Relaxed point defects in Nb3C (Pmmn)

Each is one defect in a periodic cell, named by the atoms that it adds and removes. Nearby atoms may have rearranged, and its site needn't be the most stable one. Unless it was free, the lattice is the bulk crystal's, which may come from another functional.

One interstitial Si atom (C16Nb48Si), relaxed in r2SCAN with the lattice free:
65
Lattice="-0.0028 8.8713 6.2192 -0.0268 -8.7423 6.0337 9.2399 0.0766 6.1052" pbc="T T T"
C 1.092 -2.234 2.615
Nb 1.112 2.244 3.287
C 3.445 -0.791 3.985
Nb 1.264 -0.602 4.005
Nb 1.085 -3.851 4.06
Nb 1.092 5.137 4.368
Nb 3.42 3.821 5.012
Nb 3.434 0.947 5.097
Si 1.022 -2.175 5.737
C 5.735 -2.16 5.712
C 1.082 6.641 5.836
Nb 3.533 -2.081 5.874
Nb 1.109 -6.575 6.296
Nb 5.762 2.269 6.342
Nb 1.074 2.272 6.369
C 3.421 2.375 6.614
Nb 5.722 -3.633 7.285
Nb 5.747 -0.612 7.281
Nb 1.074 5.135 7.334
Nb 1.119 8.148 7.337
Nb 5.723 5.13 7.367
Nb 1.102 -3.773 7.488
Nb 1.097 -0.506 7.474
Nb 3.438 -5.04 7.954
Nb 8.053 0.75 8.026
Nb 8.025 3.743 8.041
Nb 3.423 -8.065 8.083
Nb 3.446 0.804 8.073
Nb 3.417 3.784 8.1
C 5.724 -2.104 8.792
C 1.091 -2.117 8.866
C 5.752 6.631 8.878
Nb 3.399 -2.102 8.993
Nb 8.042 -2.148 8.976
Nb 3.405 6.469 8.968
Nb 5.716 -6.491 9.325
Nb 1.081 2.269 9.402
Nb 5.736 2.273 9.43
C 3.406 -6.43 9.538
C 3.411 2.288 9.636
C 8.047 2.262 9.587
Nb 5.705 -3.595 10.329
Nb 5.715 -0.587 10.346
Nb 1.075 -0.586 10.406
Nb 5.747 5.158 10.442
Nb 5.647 8.169 10.366
Nb 7.994 -7.999 11.003
Nb 8.019 -5.001 10.999
Nb 3.405 0.8 11.14
Nb 8.066 0.772 11.098
Nb 3.407 3.803 11.129
Nb 8.028 3.782 11.092
C 5.64 -2.105 11.844
Nb 3.401 -2.084 12.006
Nb 7.822 -2.097 12.108
Nb 7.99 6.721 12.113
C 8.04 -6.494 12.549
Nb 5.7 2.309 12.472
C 8.005 2.3 12.638
C 3.405 2.294 12.695
Nb 5.679 -0.586 13.402
Nb 8.01 3.831 14.141
Nb 7.978 0.835 14.174
Nb 8.027 -2.077 15.103
C 8.014 2.359 15.709
